Relaxed structures from a DFT study of an O vacancy near the interface of amorphous Al2O3 on amorphous InGaZnO4

They can include metastable forms and reference structures, such as a clean host or a free molecule. Learned potentials proposed many of the starting structures, and made any amorphous part.

A reaction's end (Al52Ga20H2In20O157Zn20, charge +2), relaxed in r2SCAN:
271
Lattice="11 0 0 0 11 0 0 0 25.6374" pbc="T T T"
O 7.544 9.482 0.232
O 0.277 9.916 0.236
Ga 8.31 3.716 0.288
In 2.58 3.924 0.502
Zn 6.951 0.264 0.71
Zn 3.57 0.466 0.669
O 5.707 7.183 0.693
In 9.394 9.09 1
Ga 5.699 5.287 1.07
O 8.981 5.277 1.102
In 10.936 6.13 1.112
In 3.578 7.484 1.092
O 1.387 7.698 1.131
O 5.857 3.223 1.186
O 3.842 5.35 1.353
O 9.108 2.61 1.578
Zn 10.985 2.893 1.624
O 3.283 9.853 1.725
O 0.462 0.974 1.758
O 3.323 2.116 1.813
Zn 1.417 9.6 1.836
O 0.961 4.453 2.148
O 5.75 0.25 2.403
O 8.759 10.622 2.417
Ga 5.492 2.08 2.513
O 9.595 7.533 2.482
O 6.377 5.549 2.876
Zn 8.424 5.799 2.924
Ga 10.333 0.324 3.047
O 4.279 7.694 3.105
Zn 8.809 2.881 3.439
O 0.328 9.716 3.469
Ga 2.808 1.962 3.567
In 4.212 9.871 3.591
O 7.091 2.087 3.699
O 1.003 6.714 3.704
Ga 1.276 4.879 3.939
Ga 10.647 7.952 3.929
Zn 4.937 4.724 3.97
O 4.559 2.679 4.085
In 7.332 10.884 4.07
O 9.367 4.519 4.235
Zn 2.837 7.107 4.248
In 6.041 7.317 4.274
O 1.582 3.017 4.368
O 2.877 0.406 4.548
O 10.049 1.464 4.468
O 5.979 9.381 4.545
O 3.146 5.181 4.553
O 7.966 6.92 4.951
O 2.936 8.804 5.147
Zn 1.436 9.983 5.055
Ga 6.1 2.501 5.266
O 8.725 10.071 5.438
O 6.255 4.29 5.476
Zn 0.058 2.935 5.609
O 10.652 8.157 5.73
O 6.513 0.898 5.926
O 0.765 4.912 5.897
In 8.352 5.051 5.953
O 5.053 6.783 6.095
In 2.669 4.102 6.357
In 9.775 0.502 6.471
In 8.658 8.259 6.566
Zn 2.791 0.81 6.688
Zn 0.279 6.58 6.733
O 0.808 10.706 6.736
In 3.917 8.278 6.93
H 4.118 1.913 7.049
O 1.627 2.441 7.125
O 9.8 2.575 7.055
Zn 5.709 5.378 7.349
O 9.407 6.339 7.386
O 4.081 10.39 7.415
O 1.739 7.678 7.601
O 4.124 4.289 7.741
O 6.996 8.764 7.725
In 6.345 10.796 7.664
O 7.493 4.404 7.753
Ga 0.823 9.299 7.954
O 8.426 0.391 8.111
In 8.114 2.536 8.526
Ga 4.46 2.634 8.574
O 10.107 9.044 8.63
O 6.118 1.832 8.705
In 0.271 2.973 8.754
Zn 8.594 5.474 9.032
O 4.228 8.21 9.025
O 5.923 6.029 9.24
Ga 3.905 10.034 9.342
O 1.962 9.698 9.398
O 0.018 1.024 9.453
Zn 2.241 7.487 9.541
O 3.595 0.988 9.601
O 9.471 3.772 9.64
In 6.367 8.07 9.629
O 5.799 10.257 9.775
O 1.619 3.991 9.932
In 9.391 10.891 9.956
O 8.315 7.043 10.213
Ga 9.97 7.905 10.155
Zn 1.59 0.361 10.259
O 4.393 3.448 10.309
O 0.463 6.912 10.344
Ga 4.732 5.278 10.404
H 3.852 1.136 10.534
Zn 6.277 1.064 10.579
O 8.152 1.476 10.566
O 3.23 6.406 10.759
Ga 2.725 3.145 11.182
O 9.772 9.369 11.312
In 1.101 5.385 11.638
O 2.125 1.487 11.673
In 9.212 2.832 11.763
O 3.434 9.407 11.751
O 5.463 5.906 12.033
Zn 7.575 6.292 12.021
Ga 4.265 7.504 11.959
O 5.933 8.452 11.979
O 5.228 1.177 12.162
O 10.99 3.663 12.276
O 8.142 4.532 12.382
O 2.784 4.332 12.537
Zn 5.045 10.28 12.477
O 10.129 1.044 12.755
Ga 0.935 1.286 13.063
Ga 9.827 8.986 13.139
O 8.349 7.765 13.22
Ga 2.326 9.13 13.288
O 0.576 8.306 13.401
Zn 4.336 4.891 13.458
O 3.281 7.397 13.471
Ga 5.925 2.018 13.634
O 0.467 5.664 13.642
O 7.782 2.165 13.694
Ga 6.739 8.43 13.8
O 1.602 10.775 13.863
O 5.868 3.819 13.961
Al 7.742 4.053 14.039
Al 0.066 4.012 14.095
O 6.288 10.194 14.065
O 1.008 2.529 14.344
O 9.516 9.955 14.644
Al 0.64 7.027 14.659
In 9.309 1.087 14.793
O 9.422 3.754 14.835
O 7.478 5.594 15.005
O 3.175 9.268 15.066
O 5.749 7.623 15.22
O 5.314 1.453 15.329
O 4.148 5.722 15.319
Al 3.673 7.538 15.31
Al 2.001 10.466 15.619
O 2.002 6.799 15.7
O 10.229 7.275 15.658
Al 6.193 10.947 15.67
O 3.091 3.432 15.814
Al 5.847 5.719 15.822
O 0.675 4.293 16.043
Al 8.656 6.513 16.037
Al 1.43 2.542 16.086
Al 2.466 5.077 16.073
O 7.828 0.344 16.218
Al 9.856 9.008 16.151
O 2.283 1.024 16.294
O 8.182 8.265 16.336
O 0.535 9.683 16.338
Al 4.614 2.774 16.384
O 10.555 1.884 16.48
Al 9.816 3.575 16.669
O 5.77 4.114 16.735
O 5.55 9.767 16.794
Al 6.527 8.235 16.939
O 8.085 2.821 17.25
O 8.934 5.155 17.174
O 3.971 7.684 17.285
O 6.66 6.403 17.36
Al 7.287 4.338 17.617
O 2.771 10.193 17.692
Al 7.908 1.166 17.782
O 2.528 5.238 17.842
O 4.33 1.957 17.909
Al 4.219 9.326 17.857
O 1.562 2.603 18.049
Al 1.033 9.611 18.049
Al 2.668 1.079 18.132
Al 2.749 6.897 18.336
O 10.338 3.53 18.49
O 10.177 9.114 18.455
Al 10.902 1.8 18.625
Al 1.172 4.323 18.64
O 1.389 7.979 18.558
O 6.498 0.545 18.652
O 6.752 8.512 18.717
O 0.888 0.215 18.82
O 9.338 0.823 18.75
O 0.136 5.766 18.88
Al 7.216 6.797 19.148
Al 9.473 5.066 19.198
Al 10.71 7.457 19.245
O 7.476 4.766 19.326
O 8.958 6.857 19.31
Al 5.138 1.541 19.464
O 4.57 9.365 19.644
Al 9.496 10.3 19.626
Al 6.399 9.987 19.793
O 3.365 0.922 19.879
O 3.471 6.756 19.947
O 1.897 4.256 20.341
O 0.463 1.922 20.438
O 5.966 6.41 20.363
O 5.998 2.829 20.459
O 8.017 10.174 20.504
Al 0.99 0.208 20.707
Al 4.856 7.784 20.748
Al 6.17 4.646 20.791
O 5.589 0.378 20.887
O 9.78 4.728 20.929
O 2.102 9.782 20.858
Al 3.784 10.513 20.942
O 0.118 7.503 20.981
Al 2.962 5.491 21.062
O 10.471 10.351 21.057
Al 1.311 3.009 21.466
O 6.207 8.802 21.48
O 4.389 4.598 21.663
Al 6.606 1.686 21.816
Al 0.06 5.804 21.79
Al 1.683 8.183 21.757
O 3.621 8.223 22.023
Al 7.61 9.632 22.134
O 8.277 2.354 22.25
O 1.822 6.288 22.153
O 7.207 4.862 22.308
Al 8.898 4.199 22.382
O 1.005 0.473 22.538
O 2.697 2.463 22.506
O 0.431 3.97 22.626
O 3.89 10.945 22.767
Al 4.145 3.378 22.925
Al 10.627 10.238 22.853
O 7.021 0.123 23.024
O 9.075 9.087 22.995
O 5.617 2.408 23.141
O 9.797 5.941 23.084
Al 2.482 0.856 23.305
O 0.787 8.86 23.271
Al 4.153 7.914 23.648
Al 6.595 5.756 23.715
O 5.04 6.446 23.678
Al 9.283 7.463 23.747
Al 5.375 10.834 23.746
Al 8.7 1.701 23.859
O 10.019 0.54 24.2
O 9.341 3.525 24.22
O 7.595 7.16 24.216
Al 0.125 3.93 24.32
O 5.362 9.132 24.264
O 4.052 3.452 24.709
O 2.85 8.078 24.803
O 2.174 0.535 24.979
Al 5.726 2.648 25.022
Al 1.056 8.393 24.999
O 6.699 4.593 25.102
O 7.509 1.953 25.184
O 1.016 5.153 25.199
O 10.276 7.663 25.216
Al 6.546 8.208 25.205
O 5.217 0.804 25.256
O 0.662 2.59 25.363
Al 0.461 0.744 25.495

A reaction's end (Al52Ga20H2In20O157Zn20, charge +2), relaxed in r2SCAN:
271
Lattice="11 0 0 0 11 0 0 0 25.6374" pbc="T T T"
O 7.573 9.448 0.231
O 0.323 9.888 0.242
Ga 8.329 3.747 0.273
In 2.617 3.888 0.47
Zn 6.994 0.255 0.605
Zn 3.609 0.425 0.656
O 5.727 7.148 0.689
In 9.43 9.041 1.006
O 5.891 3.209 1.139
Ga 5.719 5.254 1.074
O 8.997 5.295 1.14
In 3.586 7.433 1.066
In 10.965 6.109 1.191
O 1.398 7.668 1.152
O 3.861 5.314 1.333
O 9.146 2.601 1.497
O 3.374 9.7 1.545
Zn 0.017 2.871 1.573
O 0.529 0.968 1.715
O 3.354 2.148 1.721
Zn 1.496 9.58 1.847
O 1.004 4.38 2.201
O 5.791 0.207 2.301
Ga 5.54 2.041 2.443
O 8.846 10.605 2.36
O 9.646 7.557 2.568
O 6.38 5.481 2.883
Ga 10.43 0.274 2.991
Zn 8.478 5.802 2.993
O 4.261 7.594 3.116
Zn 8.854 2.861 3.36
In 4.269 9.763 3.445
Ga 2.845 1.965 3.475
O 0.429 9.721 3.514
O 7.151 2.019 3.585
O 0.993 6.678 3.74
In 7.358 10.786 3.916
O 2.896 0.251 3.995
O 4.624 2.609 4.03
Zn 4.925 4.657 3.994
Ga 1.295 4.829 3.967
Ga 10.742 8.012 4.001
O 9.421 4.468 4.2
In 6.061 7.213 4.246
Zn 2.816 7.078 4.279
O 10.119 1.452 4.359
O 6.03 9.281 4.41
O 1.68 2.901 4.524
O 3.142 5.129 4.604
O 7.976 6.769 4.964
Zn 1.655 10.281 5.066
Ga 6.214 2.422 5.171
O 2.906 8.801 5.153
O 8.708 9.913 5.322
O 6.319 4.197 5.45
Zn 10.909 2.99 5.665
O 6.744 0.854 5.848
O 0.737 4.841 5.84
O 10.71 8.132 5.859
In 8.38 4.829 5.981
O 5.084 6.685 6.089
In 9.555 0.548 6.22
H 3.586 1.584 6.208
In 2.565 3.872 6.333
H 3.841 0.902 6.427
In 8.649 8.117 6.514
O 9.233 2.688 6.615
O 0.625 10.728 6.664
Zn 0.275 6.433 6.758
In 3.96 8.213 6.855
O 4.467 10.257 7.154
Zn 5.643 5.235 7.309
O 1.159 2.636 7.397
O 9.417 6.211 7.378
O 4.214 3.813 7.492
O 1.752 7.526 7.564
Ga 0.698 9.083 7.61
In 6.508 10.71 7.563
O 7.381 4.422 7.846
O 7.105 8.694 7.764
Zn 1.615 0.834 8.028
O 8.565 0.384 8.061
In 8.084 2.514 8.437
O 6.128 1.712 8.627
O 10.126 8.979 8.608
Ga 4.486 2.511 8.74
Zn 8.511 5.487 9.021
O 4.146 8.301 8.988
O 1.965 9.832 8.999
Ga 3.96 10.212 8.953
O 3.346 1.073 9.084
O 5.77 6.065 9.19
In 0.317 3.103 9.334
Zn 2.28 7.605 9.501
O 0.309 0.999 9.642
O 9.388 3.73 9.619
In 6.265 8.089 9.594
O 5.759 10.263 9.715
In 9.583 10.869 9.844
O 1.938 4.039 10.044
Ga 9.991 7.861 10.126
O 8.301 7.03 10.217
O 0.533 6.929 10.343
O 4.578 3.437 10.373
O 8.213 1.367 10.511
Ga 4.759 5.278 10.466
Zn 6.323 0.958 10.564
Zn 1.945 10.957 10.646
O 3.248 6.451 10.778
Ga 2.965 3.03 11.29
O 9.84 9.358 11.266
In 1.338 5.45 11.633
O 2.203 1.47 11.769
In 9.102 2.758 11.791
O 3.078 9.659 11.77
O 10.956 3.704 12.029
Zn 7.619 6.3 12.027
Ga 4.265 7.429 12.028
O 5.719 8.581 11.989
O 5.273 1.224 12.145
O 5.509 5.937 12.072
O 8.152 4.532 12.387
Zn 4.824 10.377 12.433
O 2.93 4.315 12.56
O 10.166 1.135 12.809
Ga 0.973 1.334 13.132
O 8.232 7.85 13.136
Ga 9.781 8.973 13.076
O 0.512 8.273 13.412
Ga 2.205 9.169 13.361
O 3.221 7.464 13.471
Ga 5.966 1.996 13.648
Zn 4.398 4.858 13.566
O 0.558 5.615 13.604
O 7.825 2.181 13.702
Al 10.97 4.001 13.816
Ga 6.639 8.524 13.764
O 5.917 3.799 13.977
O 6.186 10.277 14.049
O 1.462 10.8 13.983
Al 7.754 4.091 14.06
O 1.045 2.71 14.302
Al 0.611 6.975 14.647
O 9.478 9.946 14.571
In 9.312 1.061 14.812
O 9.471 3.866 14.784
O 7.455 5.636 14.996
O 3.11 9.291 15.087
O 5.73 7.687 15.213
O 5.322 1.498 15.349
O 4.158 5.769 15.332
Al 3.647 7.574 15.332
O 10.178 7.246 15.599
O 1.979 6.796 15.689
Al 1.96 10.482 15.719
Al 6.163 10.976 15.681
O 3.096 3.47 15.817
Al 5.851 5.776 15.861
Al 9.835 8.998 16.048
Al 1.408 2.587 16.085
Al 2.468 5.101 16.116
Al 8.607 6.525 16.081
O 7.822 0.307 16.21
O 2.272 1.074 16.289
O 8.191 8.304 16.345
O 10.555 1.912 16.361
Al 4.612 2.809 16.406
O 0.706 4.312 16.351
O 0.458 9.695 16.385
Al 9.866 3.606 16.649
O 5.77 4.157 16.754
O 5.517 9.8 16.803
Al 6.534 8.3 16.948
O 8.087 2.787 17.174
O 8.912 5.138 17.161
O 6.688 6.473 17.342
O 3.954 7.714 17.277
Al 7.308 4.281 17.618
O 2.716 10.203 17.652
Al 7.921 1.15 17.77
O 4.32 1.976 17.917
O 2.603 5.266 17.871
Al 4.182 9.355 17.86
Al 2.649 1.1 18.146
O 1.537 2.579 18.093
Al 0.969 9.606 18.104
Al 2.766 6.921 18.363
O 10.283 3.501 18.503
Al 1.146 4.353 18.509
O 6.503 0.553 18.638
O 1.393 7.975 18.565
O 10.193 9.104 18.576
O 9.35 0.824 18.746
Al 10.907 1.821 18.739
O 6.771 8.544 18.72
O 0.106 5.771 18.831
O 0.88 0.221 18.864
Al 7.219 6.819 19.142
Al 9.468 5.052 19.214
O 7.476 4.747 19.31
O 8.95 6.841 19.329
Al 10.704 7.447 19.273
Al 5.141 1.536 19.464
O 4.563 9.367 19.631
Al 9.496 10.317 19.669
Al 6.399 9.998 19.801
O 3.368 0.902 19.868
O 3.486 6.781 19.96
O 1.865 4.287 20.292
O 5.973 6.408 20.34
O 6.02 2.815 20.443
O 0.453 1.917 20.504
O 8.009 10.209 20.523
Al 0.989 0.198 20.753
Al 6.174 4.636 20.77
Al 4.868 7.782 20.754
O 5.589 0.371 20.875
O 9.804 4.711 20.936
O 2.092 9.766 20.854
Al 3.778 10.494 20.943
Al 2.962 5.483 21.028
O 0.136 7.47 20.996
O 10.457 10.371 21.104
Al 1.339 3.046 21.445
O 6.221 8.796 21.463
O 4.394 4.584 21.608
Al 6.628 1.665 21.808
Al 0.093 5.781 21.809
Al 1.695 8.169 21.772
O 3.64 8.252 22.023
Al 7.62 9.619 22.141
O 8.3 2.34 22.244
O 1.862 6.286 22.156
O 7.215 4.858 22.284
Al 8.899 4.197 22.377
O 2.719 2.459 22.469
O 1.03 0.441 22.571
O 0.496 4.005 22.634
O 3.899 10.94 22.752
Al 4.168 3.378 22.886
Al 10.635 10.22 22.887
O 7.01 0.097 23.013
O 9.081 9.07 23.005
O 5.643 2.42 23.106
O 9.81 5.926 23.088
Al 2.508 0.867 23.302
O 0.785 8.83 23.282
O 5.049 6.417 23.632
Al 4.154 7.879 23.641
Al 6.609 5.748 23.697
Al 5.374 10.798 23.73
Al 9.297 7.447 23.756
Al 8.748 1.714 23.856
O 10.036 0.522 24.209
O 9.368 3.527 24.201
O 7.601 7.151 24.201
Al 0.149 3.939 24.32
O 5.359 9.1 24.268
O 4.083 3.458 24.663
O 2.835 7.983 24.773
O 2.216 0.53 24.972
Al 5.75 2.637 24.978
Al 1.065 8.352 25.011
O 7.528 1.943 25.145
O 6.739 4.595 25.083
O 5.232 0.799 25.212
O 10.287 7.63 25.232
Al 6.558 8.188 25.209
O 0.694 2.573 25.318
O 1.017 5.136 25.254
Al 0.503 0.718 25.477

A reaction's end (Al52Ga20H2In20O157Zn20, charge +2), relaxed in r2SCAN:
271
Lattice="11 0 0 0 11 0 0 0 25.6374" pbc="T T T"
O 0.315 10.04 0.11
Ga 8.364 3.693 0.198
O 7.569 9.475 0.232
In 2.626 3.922 0.527
Zn 6.973 0.276 0.702
Zn 3.619 0.427 0.654
O 5.715 7.159 0.715
In 9.439 9.083 0.996
O 9.014 5.239 1.111
Ga 5.693 5.257 1.116
In 3.565 7.501 1.076
O 1.346 7.744 1.096
O 5.767 3.183 1.206
In 10.977 6.083 1.174
O 3.833 5.383 1.315
Zn 10.971 2.686 1.42
O 9.1 2.541 1.484
O 3.32 9.751 1.597
O 3.357 2.111 1.83
Zn 1.422 9.73 1.751
O 0.993 4.233 2.098
O 0.722 0.996 2.191
O 5.753 0.193 2.333
O 8.865 10.611 2.375
Ga 5.359 2.005 2.509
O 9.629 7.524 2.499
O 6.387 5.494 2.901
Zn 8.465 5.774 2.953
O 4.29 7.62 3.102
Ga 10.38 0.205 3.207
Ga 2.151 1.676 3.178
Zn 8.826 2.87 3.335
O 1.034 6.583 3.534
O 0.437 9.647 3.488
In 4.227 9.775 3.499
O 7.113 2.027 3.576
Ga 1.308 4.743 3.878
Ga 10.766 7.896 3.917
In 7.368 10.813 3.969
Zn 4.999 4.728 4.11
O 2.92 0.328 4.171
O 9.39 4.47 4.213
Zn 2.847 6.984 4.235
O 4.656 2.361 4.293
In 6.076 7.283 4.273
O 1.519 2.877 4.419
O 9.992 1.462 4.46
O 3.174 5.023 4.486
O 6.008 9.341 4.469
H 4.044 1.62 4.56
O 7.966 6.825 4.987
O 2.918 8.716 5.104
Zn 1.616 10.113 5.081
Ga 6.363 2.42 5.242
O 8.799 9.977 5.336
O 6.324 4.194 5.46
Zn 10.797 3.137 5.653
O 10.708 8.059 5.721
O 0.832 4.906 5.784
O 6.812 0.83 5.894
In 8.361 4.918 6.008
O 5.025 6.694 6.06
In 2.609 3.714 6.208
In 9.538 0.617 6.36
H 3.314 1.849 6.357
In 8.712 8.186 6.537
O 9.126 2.763 6.648
Zn 0.345 6.495 6.731
O 0.743 10.754 6.715
In 3.914 8.227 6.889
O 4.301 10.302 7.215
Zn 2.178 1.055 7.279
O 0.998 2.668 7.294
Zn 5.588 5.332 7.397
O 9.462 6.258 7.386
O 4.084 4.048 7.609
O 1.736 7.671 7.605
In 6.385 10.745 7.605
O 7.09 8.746 7.768
O 7.343 4.522 7.854
Ga 0.778 9.268 7.866
O 8.459 0.432 8.133
In 7.999 2.593 8.481
O 6.02 1.803 8.581
O 10.101 9.037 8.616
Ga 4.384 2.635 8.719
O 3.243 1.151 9.03
Zn 8.53 5.543 9.022
O 4.16 8.303 9.012
Ga 3.883 10.208 9.059
In 0.269 3.133 9.179
O 5.763 6.108 9.257
O 1.961 9.787 9.275
O 9.36 3.793 9.626
Zn 2.265 7.614 9.564
In 6.277 8.128 9.631
O 0.025 1.125 9.677
O 5.682 10.348 9.743
In 9.404 10.924 9.951
O 1.862 3.999 10.069
Ga 9.973 7.901 10.136
O 8.287 7.074 10.22
Zn 1.693 0.4 10.28
O 4.544 3.467 10.405
O 0.491 6.939 10.367
Zn 6.171 1.107 10.543
O 8.065 1.479 10.546
Ga 4.718 5.324 10.51
O 3.205 6.467 10.823
Ga 2.926 3.045 11.316
O 9.776 9.379 11.293
In 1.302 5.443 11.649
O 2.211 1.438 11.761
In 9.106 2.819 11.759
O 3.33 9.419 11.855
Zn 7.567 6.318 12.007
Ga 4.217 7.596 12.007
O 5.87 8.551 11.952
O 10.931 3.737 12.084
O 5.47 5.997 12.097
O 5.22 1.254 12.19
O 8.127 4.561 12.402
Zn 4.939 10.372 12.445
O 2.895 4.309 12.598
O 10.135 1.141 12.789
Ga 0.95 1.311 13.102
Ga 9.797 8.956 13.099
O 8.29 7.79 13.2
O 0.538 8.268 13.418
Ga 2.253 9.139 13.352
Zn 4.384 4.973 13.526
O 3.251 7.377 13.526
Ga 5.941 2.06 13.65
O 7.803 2.215 13.728
O 0.591 5.605 13.666
Ga 6.683 8.482 13.763
Al 10.964 4.003 13.852
O 1.492 10.78 13.935
O 5.885 3.854 14.011
Al 7.746 4.106 14.07
O 6.236 10.24 14.053
O 1.002 2.666 14.313
O 9.488 9.95 14.584
Al 0.638 6.987 14.672
In 9.301 1.073 14.792
O 9.465 3.88 14.819
O 7.463 5.628 15.036
O 3.109 9.277 15.104
O 5.738 7.666 15.222
O 5.322 1.492 15.338
Al 3.653 7.557 15.341
O 4.149 5.75 15.382
O 10.202 7.257 15.625
Al 1.945 10.477 15.673
Al 6.177 10.974 15.662
O 3.069 3.449 15.823
O 1.979 6.801 15.752
Al 5.848 5.752 15.865
Al 1.383 2.571 16.085
Al 2.482 5.092 16.12
Al 8.637 6.518 16.075
Al 9.828 9.002 16.066
O 7.827 0.322 16.212
O 2.239 1.054 16.285
O 10.53 1.904 16.388
Al 4.607 2.81 16.373
O 0.699 4.292 16.398
O 8.188 8.285 16.355
O 0.461 9.704 16.375
Al 9.845 3.599 16.673
O 5.762 4.141 16.773
O 5.526 9.807 16.797
Al 6.519 8.28 16.933
O 8.082 2.814 17.207
O 8.918 5.153 17.198
O 3.964 7.724 17.288
O 6.661 6.454 17.37
Al 7.295 4.314 17.633
O 2.712 10.215 17.678
Al 7.927 1.169 17.761
Al 4.181 9.369 17.839
O 4.305 1.959 17.873
O 2.602 5.258 17.879
Al 2.65 1.094 18.124
O 1.526 2.551 18.119
Al 0.968 9.613 18.083
Al 2.749 6.925 18.333
O 10.283 3.493 18.538
Al 1.128 4.35 18.476
O 10.174 9.098 18.535
O 6.504 0.572 18.632
O 1.388 7.993 18.578
O 6.761 8.552 18.713
O 9.338 0.831 18.765
Al 10.905 1.812 18.757
O 0.097 5.77 18.845
O 0.853 0.195 18.907
Al 7.215 6.83 19.141
Al 9.457 5.053 19.236
O 7.461 4.769 19.333
Al 10.698 7.447 19.265
Al 5.122 1.559 19.409
O 8.945 6.851 19.361
O 4.557 9.397 19.623
Al 9.493 10.305 19.638
Al 6.403 10.019 19.766
O 3.388 0.917 19.85
O 3.464 6.798 19.942
O 1.862 4.287 20.269
O 5.959 6.447 20.348
O 5.933 2.883 20.382
O 8.013 10.174 20.512
O 0.457 1.885 20.569
Al 4.833 7.8 20.732
Al 0.97 0.192 20.784
Al 6.141 4.69 20.767
O 5.619 0.419 20.867
Al 3.811 10.527 20.92
O 9.773 4.688 20.962
Al 2.941 5.495 21.005
O 0.145 7.483 20.982
O 2.112 9.838 20.965
O 10.462 10.349 21.086
Al 1.349 3.071 21.427
O 6.154 8.838 21.466
O 4.365 4.612 21.622
Al 6.524 1.788 21.713
Al 0.075 5.777 21.811
Al 1.704 8.144 21.775
O 3.622 8.21 22.026
O 1.847 6.276 22.149
Al 7.582 9.577 22.108
O 8.193 2.316 22.195
O 7.168 4.854 22.299
O 2.733 2.422 22.408
Al 8.843 4.157 22.393
O 0.526 4.005 22.628
O 3.967 10.913 22.727
O 0.967 0.409 22.824
Al 10.5 10.037 22.811
Al 4.13 3.406 22.898
O 9.013 8.935 22.918
O 7.076 0.074 23.08
O 5.596 2.422 23.104
O 9.826 5.936 23.086
Al 2.606 0.856 23.26
O 0.743 8.78 23.255
Al 4.155 7.865 23.644
Al 8.394 1.361 23.7
Al 6.571 5.708 23.744
O 5.015 6.385 23.675
Al 9.256 7.387 23.786
Al 5.402 10.779 23.762
O 9.803 0.335 23.985
O 9.29 3.616 24.144
Al 0.068 3.882 24.281
O 7.578 7.096 24.264
O 5.38 9.079 24.264
O 4.023 3.434 24.676
Al 0.49 0.641 24.759
O 2.832 8.044 24.764
O 2.305 0.623 24.938
Al 5.712 2.655 25.025
Al 1.048 8.382 24.991
O 7.482 1.923 25.135
O 6.673 4.534 25.12
O 5.229 0.79 25.218
O 0.455 2.384 25.174
O 0.987 5.019 25.248
O 10.264 7.679 25.226
Al 6.563 8.184 25.247
